Relaxed crystal structures

BaNiSi (Pnma), relaxed in r2SCAN:
{"group": "Pnma", "cell": {"a": 6.032, "b": 4.104, "c": 11.968}, "sites": [["Ba", "4c", 0.615, 0.25, 0.8498], ["Ni", "4c", 0.0954, 0.25, 0.9581], ["Si", "4c", 0.8793, 0.25, 0.113]]}

CsNiAs (Pnma), relaxed in r2SCAN:
{"group": "Pnma", "cell": {"a": 6.728, "b": 4.117, "c": 13.2}, "sites": [["Cs", "4c", 0.602, 0.25, 0.8469], ["Ni", "4c", 0.0734, 0.25, 0.9613], ["As", "4c", 0.886, 0.25, 0.1054]]}

Ba2NiSi3 (P-62m), relaxed in r2SCAN:
{"group": "P-62m", "cell": {"a": 6.659, "c": 3.907}, "sites": [["Ba", "2c", "1/3", "2/3", 0], ["Ni", "1a", 0, 0, 0], ["Si", "3g", 0.207, 0, 0.5]]}

BaCaNi2Si2 (Pmc21), relaxed in r2SCAN:
{"group": "Pmc2_1", "cell": {"a": 4.071, "b": 11.375, "c": 5.693}, "sites": [["Ba", "2b", 0.5, 0.8985, 0.385], ["Ca", "2a", 0, 0.6013, 0.6222], ["Ni", "2a", 0, 0.6817, 0.1075], ["Ni", "2b", 0.5, 0.769, 0.9061], ["Si", "2a", 0, 0.8475, 0.8814], ["Si", "2b", 0.5, 0.6094, 0.1457]]}

Cs2NiCuAs2 (Pmc21), relaxed in r2SCAN:
{"group": "Pmc2_1", "cell": {"a": 4.125, "b": 13.297, "c": 6.748}, "sites": [["Cs", "2b", 0.5, 0.9035, 0.398], ["Cs", "2a", 0, 0.595, 0.6018], ["Cu", "2a", 0, 0.716, 0.0824], ["Ni", "2b", 0.5, 0.7903, 0.9279], ["As", "2a", 0, 0.8571, 0.8744], ["As", "2b", 0.5, 0.6402, 0.1041]]}

RaSrNi2Si2 (Pmc21), relaxed in r2SCAN:
{"group": "Pmc2_1", "cell": {"a": 4.098, "b": 11.849, "c": 5.96}, "sites": [["Ra", "2b", 0.5, 0.8974, 0.386], ["Sr", "2a", 0, 0.6001, 0.6196], ["Ni", "2a", 0, 0.6907, 0.102], ["Ni", "2b", 0.5, 0.7736, 0.905], ["Si", "2a", 0, 0.8482, 0.883], ["Si", "2b", 0.5, 0.6204, 0.1322]]}

RaSrNi2Si2 (Pcca), relaxed in r2SCAN:
{"group": "Pcca", "cell": {"a": 7.522, "b": 10.058, "c": 7.532}, "sites": [["Ra", "4c", 0, 0.9376, 0.25], ["Sr", "4c", 0, 0.5567, 0.25], ["Ni", "8f", 0.12, 0.7341, 0.8698], ["Si", "8f", 0.826, 0.7325, 0.9236]]}

RaSrNi2Si2 (C2221), relaxed in r2SCAN:
{"group": "C222_1", "cell": {"a": 10.092, "b": 7.539, "c": 7.498}, "sites": [["Ra", "4a", 0.0479, 0, 0], ["Sr", "4a", 0.4314, 0, 0], ["Ni", "8c", 0.733, 0.1195, 0.121], ["Si", "8c", 0.7387, 0.1738, 0.8253]]}
